Relaxed structures from a DFT study of S substituting for Si at the coincidence interface of tetragonal MoSi2(110) with Ti(0001)

They can include metastable forms and reference structures, such as a clean host or a free molecule. Learned potentials proposed many of the starting structures, and made any amorphous part.

A slab (Mo24SSi47Ti36, net moment 10 μB), relaxed in r2SCAN with the first 21 atoms held:
108
Lattice="9.0347 0 0 4.4959 7.8367 0 0 0 33.43" pbc="T T F"
Ti 10.516 4.363 13.016
Ti 2.945 1.771 13.257
Ti 9.066 1.794 13.306
Ti 4.446 4.381 13.315
Ti 7.566 4.384 13.306
Ti 8.995 6.923 13.257
Ti 12.007 6.926 13.315
Ti 5.987 1.74 13.469
Ti 5.987 6.973 13.479
Si 1.507 1.672 15.484
Si 3.769 3 15.485
Si 8.193 3.018 15.507
Si 3.794 5.703 15.51
Si 8.194 5.725 15.484
Si 10.472 7.026 15.485
Mo 10.506 4.357 15.568
Mo 3.746 0.442 15.699
Mo 8.253 0.444 15.681
Mo 5.991 4.351 15.681
Si 5.982 1.737 15.907
Si 6.004 6.983 15.912
Ti 2.996 0.009 6.522
Ti 6.009 0.015 6.541
Ti 4.5 2.624 6.547
Ti 7.506 2.623 6.519
Ti 5.995 5.238 6.546
Ti 12.027 5.24 6.515
Ti 9.023 0.012 6.551
Ti 10.517 2.613 6.55
Ti 8.998 5.242 6.557
Ti 3.005 1.725 8.688
Ti 6.016 1.756 8.712
Ti 8.972 1.752 8.697
Ti 7.475 4.327 8.695
Ti 4.485 4.364 8.691
Ti 10.534 4.372 8.663
Ti 5.997 6.978 8.716
Ti 8.987 7.008 8.691
Ti 12.002 6.972 8.688
Ti 10.519 2.593 10.978
Ti 8.981 5.247 10.976
Ti 3.025 5.259 11.001
Ti 6.024 0.05 11.085
Ti 4.537 2.613 11.084
Ti 7.477 2.606 11.107
Ti 6.001 5.293 11.097
Ti 4.535 7.821 11.095
Ti 7.438 7.816 11.077
Si 9.394 3.714 17.793
Si 11.622 5.004 17.795
Si 4.844 1.079 17.947
Si 9.387 1.1 17.866
Mo 2.608 2.403 17.857
Mo 7.15 2.414 17.918
Si 4.857 3.71 17.866
Si 7.124 5.009 17.866
Mo 4.833 6.305 17.919
Mo 9.375 6.317 17.857
Si 11.629 7.617 17.867
Si 7.138 7.64 17.95
Mo 8.26 0.44 20.146
Si 1.489 1.76 20.135
Si 3.718 3.051 20.135
Si 8.258 3.056 20.146
Mo 5.989 4.36 20.146
Mo 10.509 4.36 20.125
Si 8.261 5.667 20.135
Si 10.49 6.958 20.135
Mo 3.742 0.441 20.158
Si 6.01 1.755 20.161
Si 3.728 5.666 20.157
Si 5.969 6.963 20.166
Si 4.854 1.086 22.43
Si 9.387 1.093 22.416
Mo 2.603 2.405 22.397
Mo 7.133 2.405 22.385
Si 4.865 3.713 22.406
Si 9.392 3.714 22.397
Si 7.117 5.013 22.416
Si 11.624 5.006 22.405
Mo 4.858 6.321 22.412
Mo 9.375 6.313 22.397
Si 7.113 7.627 22.421
Si 11.634 7.624 22.406
Mo 8.251 0.442 24.633
Mo 3.781 0.465 24.616
Si 6.026 1.765 24.617
Mo 5.986 4.352 24.633
Mo 10.503 4.358 24.634
Si 1.51 1.72 24.734
Si 3.711 3.047 24.707
Si 8.257 3.057 24.659
Si 3.732 5.669 24.695
Si 8.236 5.706 24.734
Si 10.482 6.955 24.707
Si 5.984 6.973 24.751
Si 4.956 1.145 26.82
Mo 7.142 2.411 26.787
Si 9.346 1.056 26.944
Mo 2.596 2.35 26.907
Si 4.909 3.722 26.906
Si 9.383 3.709 26.865
Si 7.064 4.997 26.944
Si 11.582 4.982 26.895
Mo 4.811 6.294 26.852
Mo 9.322 6.335 26.907
Si 11.664 7.658 26.906
S 3.679 0.405 28.345
